Relaxed crystal structures

Na2Ag3SbO8 (R-3), relaxed in r2SCAN:
{"group": "R-3", "cell": {"a": 6.45, "c": 16.353}, "sites": [["Na", "6c", 0, 0, 0.356], ["Ag", "9d", 0.5, 0, 0.5], ["Sb", "3a", 0, 0, 0], ["O", "6c", 0, 0, 0.2119], ["O", "18f", 0.0446, 0.2763, 0.0683]]}

NaBe4SbO7 (F-43m), relaxed in r2SCAN:
{"group": "F-43m", "cell": {"a": 7.682}, "sites": [["Sb", "4a", 0, 0, 0], ["Na", "4c", 0.25, 0.25, 0.25], ["O", "4d", 0.75, 0.75, 0.75], ["Be", "16e", 0.626, 0.626, 0.626], ["O", "24f", 0.257, 0, 0]]}
